Relaxed surfaces of Ni6Zn2Li8O15 (I4/mmm)

Miller indices refer to the conventional cell with roughly a = 8.1 Å, c = 8.1 Å. A slab's termination, or an adsorbate's site, needn't be the most stable one. Unless it was free, the lattice is the bulk crystal's, which may come from another functional.

A (110) slab (16 Li, 12 Ni, 30 O and 4 Zn atoms, net moment 1.6 μB), relaxed in r2SCAN with the first 24 atoms held:
62
Lattice="6.9343 0 0 -2.3213 6.5342 0 0 0 25.1803" pbc="T T F"
O 2.167 0.767 11.191
Ni 5.82 0.787 11.226
O -0.002 2.299 11.191
Li 3.438 2.469 11.247
Li 1.175 4.066 11.247
O 4.615 4.235 11.191
Ni -1.207 5.748 11.226
O 2.446 5.767 11.191
O 0 0 12.485
Zn 3.467 0 12.695
Li 1.153 1.634 12.695
O 4.62 1.634 12.695
Zn -1.161 3.267 12.695
O -0.007 4.901 12.695
Li 3.46 4.901 12.695
O 2.306 3.267 12.904
Li 5.803 0.799 14.143
Li -1.19 5.736 14.143
O 2.309 0.968 14.199
O 0.139 2.5 14.199
Ni 3.421 2.481 14.164
O 4.474 4.034 14.199
Ni 1.192 4.054 14.164
O 2.304 5.566 14.199
O 4.56 1.676 7.028
O 0.053 4.858 7.028
O 0 0 7.204
Zn 3.467 0 7.173
Li 1.04 1.473 7.189
Zn -1.161 3.267 7.173
Li 3.573 5.061 7.189
O 2.179 0.792 8.492
Ni 5.811 0.793 8.467
O 0.017 2.318 8.492
O 4.596 4.216 8.492
Ni -1.198 5.741 8.467
O 2.434 5.743 8.492
Li 3.579 2.369 8.666
Li 1.034 4.165 8.666
O 2.306 3.267 9.811
Li 3.467 0 9.916
O 4.796 1.509 9.851
Ni 1.16 1.643 9.878
Li -1.161 3.267 9.916
Ni 3.453 4.892 9.878
O -0.183 5.025 9.851
Li 3.467 0 15.539
Li -1.161 3.267 15.539
O 0 0 15.586
Ni 1.16 1.643 15.557
O 4.471 1.739 15.553
O 0.142 4.795 15.553
Ni 3.453 4.891 15.557
Li 5.712 0.863 16.771
O 2.322 1.031 16.81
O 0.194 2.533 16.81
Ni 3.385 2.506 16.84
Ni 1.228 4.029 16.84
O 4.419 4.001 16.81
O 2.291 5.503 16.81
Li -1.099 5.671 16.771
O 2.306 3.267 18.013

A (112) slab (32 Li, 24 Ni, 60 O and 8 Zn atoms, net moment 5.2 μB), relaxed in r2SCAN with the first 46 atoms held:
124
Lattice="6.9343 0 0 0 11.3298 0 0 0 27.7941" pbc="T T F"
O 6.917 4.337 11.629
O 6.917 6.993 11.629
O 0.124 1.328 11.829
Ni 3.406 1.364 11.81
Li 3.423 4.28 11.798
Li 3.423 7.05 11.798
O 0.124 10.002 11.829
Ni 3.406 9.966 11.81
Li 5.759 0 12.596
O 2.292 2.623 12.596
Zn 5.759 2.832 12.596
O 2.292 5.665 12.596
Li 5.759 5.665 12.596
Zn 5.759 8.497 12.596
O 2.292 8.707 12.596
O 4.459 1.328 13.364
Ni 1.178 1.364 13.383
Li 1.161 4.28 13.395
Li 1.161 7.05 13.395
Ni 1.178 9.966 13.383
O 4.459 10.002 13.364
O 4.601 4.337 13.564
O 4.601 6.993 13.564
O 0.149 0 14.109
Ni 3.455 0 14.244
Li 3.445 2.832 14.23
O 6.912 2.832 14.23
Ni 3.435 5.665 14.215
Li 3.445 8.497 14.23
O 6.912 8.497 14.23
O 6.741 5.665 14.351
O 2.289 1.328 14.896
O 2.289 10.002 14.896
Li 5.729 1.385 15.065
O 2.431 4.337 15.096
Ni 5.712 4.301 15.077
O 2.431 6.993 15.096
Ni 5.712 7.029 15.077
Li 5.729 9.945 15.065
Li 1.131 0 15.863
O 4.598 0 15.863
Zn 1.131 2.832 15.863
O 4.598 3.042 15.863
Li 1.131 5.665 15.863
O 4.598 8.288 15.863
Zn 1.131 8.497 15.863
O 6.748 4.349 7.129
O 6.748 6.98 7.129
Li 5.587 2.949 7.734
Ni 5.748 5.665 7.737
Li 5.587 8.381 7.734
O 1.926 5.665 7.864
Ni 5.297 0 8.145
O 4.368 1.528 8.223
O 4.368 9.802 8.223
Ni 0.983 4.327 8.502
Ni 0.983 7.003 8.502
O 4.678 4.355 8.605
O 4.678 6.975 8.605
Li 0.967 1.526 8.86
Li 0.967 9.803 8.86
O 6.899 0 9.078
Zn 3.448 2.88 9.322
O 6.879 2.993 9.283
Li 3.431 5.665 9.292
O 6.879 8.337 9.283
Zn 3.448 8.45 9.322
Li 3.373 0 9.46
O 2.136 4.281 9.999
O 2.136 7.049 9.999
Ni 5.771 4.287 10.125
Ni 5.771 7.043 10.125
O 2.27 1.342 10.251
Li 5.781 1.43 10.25
Li 5.781 9.9 10.25
O 2.27 9.988 10.251
O 4.771 5.665 10.853
Ni 1.114 0 10.965
O 4.603 2.833 10.993
Li 1.149 2.869 11.005
Ni 1.148 5.665 10.954
Li 1.149 8.461 11.005
O 4.603 8.497 10.993
O 4.451 0 11.053
O 6.735 4.349 16.637
O 6.735 6.981 16.637
Li 3.467 1.381 16.654
Ni 3.471 4.292 16.651
Ni 3.471 7.038 16.651
Li 3.467 9.949 16.654
O 6.913 1.345 16.857
O 6.913 9.985 16.857
O 2.414 5.665 17.421
Ni 5.725 0 17.486
Li 5.736 2.825 17.454
O 2.289 2.892 17.492
Ni 5.731 5.665 17.523
O 2.289 8.438 17.492
Li 5.736 8.505 17.454
O 2.153 0 17.599
Li 1.005 4.313 18.184
O 4.554 4.316 18.199
Li 1.005 7.017 18.184
O 4.554 7.014 18.199
Ni 1.209 1.427 18.348
Ni 1.209 9.902 18.348
O 4.671 1.285 18.36
O 4.671 10.045 18.36
Li 3.516 5.665 18.903
O 0.127 2.719 19.117
O 6.821 5.665 19.056
O 0.127 8.611 19.117
Li 3.265 0 19.155
O 6.71 0 19.164
Zn 3.534 2.794 19.237
Zn 3.534 8.535 19.237
O 2.252 1.52 19.775
Ni 5.85 1.566 19.821
O 2.252 9.81 19.775
Ni 5.85 9.764 19.821
Li 6.089 4.148 19.884
Li 6.089 7.182 19.884
O 4.923 2.836 20.587
O 4.923 8.494 20.587

A (101) slab (32 Li, 24 Ni, 60 O and 8 Zn atoms), relaxed in r2SCAN with the first 48 atoms held:
124
Lattice="6.9343 0 0 2.3213 13.079 0 0 0 25.2058" pbc="T T F"
O 2.304 0.976 11.188
O 7.098 2.519 11.171
O 4.474 4.042 11.188
Ni 1.192 4.064 11.223
O 2.306 5.547 11.171
O 6.932 7.515 11.188
O 4.791 9.059 11.171
O 2.167 10.582 11.188
Ni 5.82 10.603 11.223
O 6.934 12.087 11.171
Li 5.744 0.842 11.307
Ni 3.47 2.452 11.288
Zn 5.774 5.729 11.275
Li 3.438 7.382 11.307
Ni 8.098 8.991 11.288
Zn 3.467 12.268 11.275
O 2.304 3.277 12.516
O 6.932 9.816 12.516
Li 3.482 0.044 12.69
Li 1.146 1.643 12.69
O 4.613 1.643 12.69
Li 5.744 3.241 12.69
Li 3.46 4.913 12.69
O 6.927 4.913 12.69
Li 1.175 6.584 12.69
O 2.306 8.182 12.69
Li 5.774 8.182 12.69
Li 3.438 9.781 12.69
O 4.62 11.452 12.69
Li 8.088 11.452 12.69
O 6.922 0.009 12.865
O 4.615 6.548 12.865
Ni 5.756 0.834 14.093
Li 3.482 2.443 14.074
Zn 1.146 4.096 14.105
Ni 3.45 7.374 14.093
Li 8.11 8.983 14.074
Zn 5.774 10.636 14.105
O 2.128 0.766 14.21
O 6.922 2.31 14.192
O 4.613 4.278 14.21
O 2.446 5.783 14.192
Ni 5.727 5.762 14.158
O 6.756 7.306 14.21
O 4.615 8.849 14.192
O 2.306 10.818 14.21
Ni 3.421 12.301 14.158
O 7.073 12.323 14.192
O 4.703 1.579 7.106
O 2.397 8.118 7.106
Li 1.269 1.813 7.157
O 2.295 3.283 7.2
Li 3.34 4.74 7.157
O 7.005 4.857 7.163
Li 5.897 8.353 7.157
O 6.923 9.823 7.2
Li 7.968 11.279 7.157
O 4.698 11.397 7.163
Li 5.774 3.297 7.269
Li 8.067 6.537 7.269
Li 3.467 9.836 7.269
Li 5.76 13.077 7.269
Ni 3.434 2.477 8.429
Ni 1.157 4.088 8.429
Ni 8.062 9.017 8.429
Ni 5.785 10.628 8.429
Zn 5.696 0.877 8.539
O 2.29 0.982 8.495
O 7.084 2.504 8.506
O 4.464 4.054 8.495
O 2.316 5.565 8.506
Zn 3.389 7.416 8.539
O 6.918 7.521 8.495
O 4.778 9.043 8.506
O 2.158 10.594 8.495
O 6.944 12.105 8.506
Li 5.932 5.615 8.559
Li 3.625 12.155 8.559
O 6.93 0.003 9.771
O 4.623 6.543 9.771
Li 3.458 0.014 9.912
Ni 1.198 1.704 9.858
O 4.454 1.755 9.865
Li 5.765 3.273 9.912
Ni 3.419 4.843 9.858
O 7.076 4.807 9.871
Li 8.086 6.553 9.912
Ni 5.825 8.244 9.858
O 2.148 8.295 9.865
Li 3.459 9.813 9.912
O 4.77 11.346 9.871
Ni 8.047 11.383 9.858
Li 3.437 0.022 15.511
Ni 1.114 1.592 15.546
Li 5.761 3.297 15.521
Ni 3.495 4.956 15.541
Li 8.065 6.561 15.511
Ni 5.742 8.132 15.546
Li 3.455 9.836 15.521
Ni 8.123 11.495 15.541
O 4.762 1.535 15.567
O 2.266 3.302 15.581
O 6.785 5.015 15.568
O 2.456 8.075 15.567
O 6.894 9.842 15.581
O 4.479 11.554 15.568
O 2.204 0.817 16.837
O 6.912 2.21 16.815
Zn 3.535 2.404 16.826
O 4.585 4.184 16.834
O 2.508 5.806 16.817
O 6.832 7.357 16.837
O 4.606 8.749 16.815
Zn 8.163 8.944 16.826
O 2.279 10.723 16.834
O 7.136 12.346 16.817
Ni 5.86 0.747 16.881
Li 1.127 4.27 16.851
Ni 5.709 5.768 16.907
Ni 3.553 7.287 16.881
Li 5.755 10.81 16.851
Ni 3.403 12.308 16.907
O 4.651 6.516 18.042
O 2.344 13.056 18.042
